Relaxed surfaces of FeNb2O3 (P4/mmm)

Miller indices refer to the conventional cell with roughly a = 4.1 Å, c = 4.1 Å. A slab's termination, or an adsorbate's site, needn't be the most stable one. Unless it was free, the lattice is the bulk crystal's, which may come from another functional.

A (100) slab (6 Fe, 12 Nb and 18 O atoms), relaxed in PBEsol with the first 12 atoms held:
36
Lattice="4.1444 0 0 0 8.035 0 0 0 25.1409" pbc="T T F"
O 2.072 0 11.534
O 0 2.009 11.534
Nb 2.072 2.009 11.534
O 2.072 4.018 11.534
O 0 6.026 11.534
Nb 2.072 6.026 11.534
O 0 0 13.607
Fe 2.072 0 13.607
Nb 0 2.009 13.607
O 0 4.018 13.607
Fe 2.072 4.018 13.607
Nb 0 6.026 13.607
O 2.072 0 7.414
O 0 2.009 7.396
O 2.072 4.018 7.414
O 0 6.026 7.396
Nb 2.072 2.009 7.514
Nb 2.072 6.026 7.514
Fe 2.072 0 9.411
Nb 0 2.009 9.416
Fe 2.072 4.018 9.411
Nb 0 6.026 9.416
O 0 0 9.525
O 0 4.018 9.525
O 2.072 0 15.651
O 0 2.009 15.72
O 2.072 4.018 15.651
O 0 6.026 15.72
Nb 2.072 2.009 15.772
Nb 2.072 6.026 15.772
Fe 2.072 0 17.646
Fe 2.072 4.018 17.646
Nb 0 2.009 17.725
Nb 0 6.026 17.725
O 0 0 18.14
O 0 4.018 18.14

A (001) slab (4 Fe, 8 Nb and 12 O atoms), relaxed in PBEsol with the first 12 atoms held:
24
Lattice="4.1444 0 0 0 4.1444 0 0 0 28.8413" pbc="T T F"
O 2.072 0 11.408
O 0 2.072 11.408
Fe 2.072 2.072 11.408
O 0 0 13.416
Nb 2.072 0 13.416
Nb 0 2.072 13.416
O 2.072 0 15.425
O 0 2.072 15.425
Fe 2.072 2.072 15.425
O 0 0 17.434
Nb 2.072 0 17.434
Nb 0 2.072 17.434
O 2.072 0 7.435
O 0 2.072 7.435
Fe 2.072 2.072 7.503
Nb 2.072 0 9.316
Nb 0 2.072 9.316
O 0 0 9.468
Fe 2.072 2.072 19.399
O 2.072 0 19.494
O 0 2.072 19.494
Nb 2.072 0 21.397
Nb 0 2.072 21.397
O 0 0 21.726

A (210) slab (12 Fe, 24 Nb and 36 O atoms), relaxed in PBEsol with the first 24 atoms held:
72
Lattice="8.035 0 0 0 9.2671 0 0 0 24.9738" pbc="T T F"
Fe 0 0.927 11.097
Fe 4.018 0.927 11.097
O 0 5.56 11.097
Nb 2.009 5.56 11.097
O 4.018 5.56 11.097
Nb 6.026 5.56 11.097
O 2.009 3.707 12.024
O 6.026 3.707 12.024
O 0 8.34 12.024
Nb 2.009 8.34 12.024
O 4.018 8.34 12.024
Nb 6.026 8.34 12.024
O 0 1.853 12.95
Nb 2.009 1.853 12.95
O 4.018 1.853 12.95
Nb 6.026 1.853 12.95
Fe 0 6.487 12.95
Fe 4.018 6.487 12.95
O 2.009 0 13.877
O 6.026 0 13.877
O 0 4.634 13.877
Nb 2.009 4.634 13.877
O 4.018 4.634 13.877
Nb 6.026 4.634 13.877
O 0 3.606 7.148
O 4.018 3.606 7.148
Nb 2.009 3.45 7.425
Nb 6.026 3.45 7.425
O 0 6.211 7.817
O 4.018 6.211 7.817
Fe 0 8.025 7.982
Fe 4.018 8.025 7.982
O 2.009 1.782 8.325
O 6.026 1.782 8.325
Nb 2.009 6.373 8.378
Nb 6.026 6.373 8.378
Fe 0 4.514 9.043
Fe 4.018 4.514 9.043
O 0 0.165 9.164
O 4.018 0.165 9.164
Nb 2.009 9.246 9.246
Nb 6.026 9.246 9.246
Nb 2.009 2.842 10.118
Nb 6.026 2.842 10.118
O 0 2.803 10.181
O 4.018 2.803 10.181
O 2.009 7.389 10.183
O 6.026 7.389 10.183
O 0 7.388 14.682
O 4.018 7.388 14.682
Nb 2.009 7.437 14.765
Nb 6.026 7.437 14.765
Fe 0 2.823 14.856
Fe 4.018 2.823 14.856
O 2.009 5.6 15.738
O 6.026 5.6 15.738
O 0 0.863 15.754
O 4.018 0.863 15.754
Nb 2.009 0.891 15.884
Nb 6.026 0.891 15.884
Fe 0 8.328 16.43
Fe 4.018 8.328 16.43
O 0 3.77 16.625
O 4.018 3.77 16.625
Nb 2.009 3.675 16.667
Nb 6.026 3.675 16.667
Nb 2.009 6.735 17.357
Nb 6.026 6.735 17.357
O 2.009 1.932 17.48
O 6.026 1.932 17.48
O 0 6.922 17.719
O 4.018 6.922 17.719

A (221) slab (16 Fe, 32 Nb and 48 O atoms, net moment 0.3 μB), relaxed in PBEsol:
96
Lattice="5.861 0 0 0 17.1055 0 0 0 25.7924" pbc="T T F"
O 0.059 5.142 6.847
O 2.989 12.643 7.297
Fe 0.059 15.906 7.874
O 2.989 0.88 8.215
Nb 1.479 5.237 8.158
Nb 4.499 5.237 8.158
O 0.059 9.345 8.189
Nb 1.521 13.621 8.198
Nb 4.458 13.621 8.198
O 1.71 15.536 8.536
O 4.269 15.536 8.536
O 1.492 7.005 8.776
O 4.487 7.005 8.775
Fe 2.989 11.476 9.016
Fe 0.059 2.903 9.188
Nb 1.53 0.39 9.355
Nb 4.449 0.39 9.355
O 2.989 4.56 9.418
Nb 1.494 8.948 9.396
Nb 4.484 8.948 9.396
O 0.059 13.132 9.506
O 1.536 10.798 10.144
O 4.443 10.798 10.144
O 1.562 2.214 10.182
O 4.416 2.214 10.182
Fe 0.059 6.523 10.19
Fe 2.989 15.135 10.176
Nb 1.521 4.159 10.837
Nb 4.458 4.159 10.837
O 2.989 8.421 10.791
O 0.059 16.987 10.8
Nb 1.54 12.706 10.871
Nb 4.438 12.706 10.871
Fe 2.989 1.77 11.544
O 1.537 6.036 11.525
O 4.442 6.037 11.525
Fe 0.059 10.271 11.463
O 1.502 14.591 11.53
O 4.476 14.591 11.53
O 0.059 3.662 12.248
Nb 1.53 7.959 12.151
Nb 4.449 7.959 12.151
Nb 1.524 16.502 12.151
Nb 4.455 16.502 12.15
O 2.989 12.203 12.256
O 1.524 1.264 12.896
O 4.454 1.264 12.896
Fe 2.989 5.55 12.902
O 1.524 9.817 12.896
O 4.455 9.817 12.896
Fe 0.059 14.084 12.89
O 0.059 7.431 13.536
O 2.989 15.972 13.545
Nb 1.524 3.132 13.642
Nb 4.454 3.132 13.642
Nb 1.518 11.674 13.642
Nb 4.46 11.674 13.642
Fe 0.059 0.758 14.248
O 1.546 5.042 14.262
O 4.433 5.042 14.262
Fe 2.989 9.363 14.329
O 1.511 13.597 14.268
O 4.467 13.597 14.268
Nb 1.508 6.927 14.921
Nb 4.471 6.927 14.921
O 2.989 2.646 14.992
O 0.059 11.212 15.001
Nb 1.527 15.475 14.955
Nb 4.451 15.475 14.955
O 1.486 0.314 15.611
O 4.493 0.314 15.611
Fe 0.059 4.498 15.617
O 1.512 8.835 15.648
O 4.466 8.835 15.648
Fe 2.989 13.111 15.602
O 2.989 6.501 16.287
Nb 1.519 2.138 16.438
Nb 4.46 2.138 16.437
Nb 1.554 10.686 16.397
Nb 4.425 10.686 16.397
O 0.059 15.074 16.375
Fe 2.989 16.731 16.604
Fe 0.059 8.157 16.776
O 1.556 12.629 17.017
O 4.422 12.629 17.017
O 1.338 4.097 17.257
O 4.64 4.098 17.256
O 0.059 1.648 17.578
Nb 1.528 6.013 17.595
Nb 4.451 6.013 17.595
O 2.989 10.289 17.604
Nb 1.569 14.397 17.634
Nb 4.41 14.397 17.634
Fe 2.989 3.728 17.918
O 0.059 6.99 18.495
O 2.989 14.492 18.946
